Relaxed structures from a DFT study of Fe on Al's site in Al2O3 (R-3c)

They can include metastable forms and reference structures, such as a clean host or a free molecule. Learned potentials proposed many of the starting structures, and made any amorphous part.

A periodic cell (Al75FeO114, charge -1, net moment 4 μB), relaxed in r2SCAN:
190
Lattice="4.7594 10.9914 -4.332 7.1392 -9.6175 -4.332 -11.8986 -1.3739 -4.332" pbc="T T T"
O -0.735 -1.487 -11.905
O 1.648 0.112 -11.915
O -0.921 1.376 -11.917
Al -0.001 -0.001 -11.072
Al 0.004 -2.748 -10.585
Al -2.378 1.375 -10.589
Al 2.379 1.373 -10.596
O 3.105 -2.86 -9.75
O -4.022 -1.261 -9.752
O 0.729 -1.264 -9.75
O 5.488 -1.261 -9.751
O -1.457 -0.001 -9.753
O 3.302 0 -9.757
O 0.728 1.262 -9.758
O 5.488 1.264 -9.751
O -1.651 2.864 -9.755
O 3.108 2.86 -9.759
O 0.919 4.122 -9.754
O -1.651 -5.38 -9.744
O -3.839 -4.113 -9.739
O 0.92 -4.125 -9.745
O -1.648 -2.858 -9.746
O -4.023 1.265 -9.747
O -3.837 4.121 -9.747
O -1.653 5.387 -9.746
Al -4.764 -5.487 -8.899
Al 0 -5.499 -8.906
Al -2.376 -1.371 -8.903
Al 2.38 -1.369 -8.906
Al 7.134 -1.372 -8.902
Al -4.757 2.745 -8.905
Al 0.002 2.746 -8.91
Al 4.755 2.748 -8.909
Al -2.383 6.871 -8.905
Al -4.757 -8.238 -8.424
Al -2.377 -4.123 -8.422
Al 2.378 -4.12 -8.423
Al -4.762 -0.009 -8.418
Al 0.007 0.005 -8.418
Al 4.752 0.005 -8.419
Al 9.518 0.002 -8.421
Al -2.379 4.123 -8.424
Al 2.38 4.115 -8.421
Al -4.769 8.241 -8.424
O -0.923 -9.619 -7.584
O -3.108 -8.355 -7.586
O -5.492 -6.758 -7.575
O -0.728 -6.761 -7.585
O -3.3 -5.492 -7.577
O 1.459 -5.497 -7.583
O -5.489 -4.238 -7.578
O -0.726 -4.235 -7.582
O 4.024 -4.231 -7.58
O -3.096 -2.641 -7.577
O 1.648 -2.641 -7.584
O 6.409 -2.634 -7.58
O -5.633 -1.405 -7.584
O -0.919 -1.372 -7.582
O 3.842 -1.39 -7.605
O 8.593 -1.362 -7.577
O -3.107 -0.114 -7.581
O 1.657 -0.115 -7.596
O 6.407 -0.109 -7.582
O -5.467 1.493 -7.577
O -0.754 1.492 -7.615
O 4.032 1.493 -7.597
O 8.789 1.488 -7.582
O 1.448 2.749 -7.601
O 6.224 2.748 -7.585
O -3.297 2.753 -7.581
O -5.488 4.012 -7.581
O -0.734 4.017 -7.586
O 4.047 4.029 -7.616
O 8.79 4.012 -7.583
O -7.864 5.607 -7.577
O -3.111 5.606 -7.582
O 1.649 5.603 -7.583
O -5.68 6.865 -7.571
O -0.926 6.868 -7.581
O -3.112 8.131 -7.583
Al -7.141 -6.869 -6.741
Al -2.38 -6.87 -6.742
Al 2.381 -6.869 -6.74
Al -4.746 -2.756 -6.739
Al 0.001 -2.748 -6.736
Al 4.757 -2.743 -6.74
Al 9.518 -2.732 -6.74
Al -7.123 1.375 -6.741
Al -2.379 1.372 -6.742
Al 2.377 1.384 -6.683
Al 7.139 1.375 -6.736
Al -4.76 5.494 -6.738
Al -0.002 5.495 -6.737
Al 4.757 5.495 -6.744
Al -2.381 9.617 -6.74
Al 2.376 -9.614 -6.254
Al -4.762 -5.499 -6.256
Al 0 -5.498 -6.257
Al 4.755 -5.488 -6.258
Al -7.118 -1.365 -6.257
Al -2.375 -1.373 -6.251
Al 2.38 -1.371 -6.265
Al 7.134 -1.369 -6.251
Al -4.753 2.748 -6.258
Al -0.008 2.747 -6.271
Al -9.534 2.766 -6.259
Al 4.764 2.753 -6.269
Al -2.382 6.871 -6.256
Al 2.377 6.867 -6.253
Al 7.135 6.864 -6.258
O 3.147 0.08 -5.48
O 0.846 1.346 -5.508
O 3.127 2.714 -5.508
O 3.112 -8.132 -5.414
O 0.925 -6.872 -5.422
O 5.675 -6.865 -5.414
O -1.654 -5.607 -5.422
O 3.108 -5.606 -5.415
O 7.857 -5.592 -5.388
O -8.792 -4.019 -5.413
O -4.031 -4.015 -5.414
O 0.727 -4.018 -5.415
O 5.486 -4.007 -5.413
O -1.462 -2.757 -5.42
O 3.298 -2.753 -5.419
O -6.214 -2.75 -5.41
O -8.791 -1.491 -5.418
O -4.022 -1.49 -5.405
O 0.724 -1.5 -5.421
O 5.488 -1.484 -5.414
O -6.389 0.113 -5.38
O -1.657 0.109 -5.414
O -8.596 1.375 -5.423
O -3.835 1.375 -5.413
O 5.694 1.378 -5.421
O -6.405 2.639 -5.416
O -1.659 2.643 -5.421
O -4.031 4.234 -5.415
O 0.719 4.24 -5.421
O 5.499 4.237 -5.421
O -1.464 5.5 -5.414
O 3.303 5.502 -5.416
O 0.723 6.764 -5.418
O 5.487 6.755 -5.413
O 3.098 8.349 -5.404
O 0.916 9.619 -5.414
Al 4.761 -8.244 -4.574
Al -2.38 -4.126 -4.572
Al 2.376 -4.121 -4.572
Al -9.519 -0.002 -4.59
Al -4.749 -0.001 -4.565
Al 0.021 0.008 -4.575
Al 4.739 0.019 -4.569
Al -2.38 4.124 -4.573
Al 2.381 4.105 -4.588
Al 4.752 8.233 -4.564
Al 2.38 -6.871 -4.092
Al -4.764 -2.75 -4.09
Al -0.007 -2.741 -4.085
Al 4.756 -2.739 -4.093
Al -7.134 1.367 -4.094
Al -2.373 1.372 -4.094
Al 0.007 5.498 -4.086
Al 4.757 5.489 -4.094
Fe 2.35 1.391 -3.979
O 3.839 -4.123 -3.25
O -0.786 -1.292 -3.252
O 3.842 4.121 -3.252
O 1.654 5.434 -3.253
O 1.653 -5.392 -3.249
O -0.926 -4.123 -3.25
O -3.121 -2.87 -3.245
O 1.646 -2.884 -3.244
O -5.486 -1.267 -3.242
O 4.029 -1.27 -3.248
O 1.354 -0.151 -3.209
O -3.307 0.004 -3.245
O 4.195 1.239 -3.202
O -5.487 1.266 -3.24
O -0.732 1.266 -3.25
O -3.11 2.859 -3.25
O 1.589 2.999 -3.211
O -0.937 4.134 -3.245
Al -2.398 -1.382 -2.407
Al 2.379 -1.39 -2.406
Al -0.019 2.755 -2.402
Al -0.005 -0.032 -1.929
O -1.655 -0.115 -1.079
O 0.726 1.484 -1.093
O 0.91 -1.396 -1.046
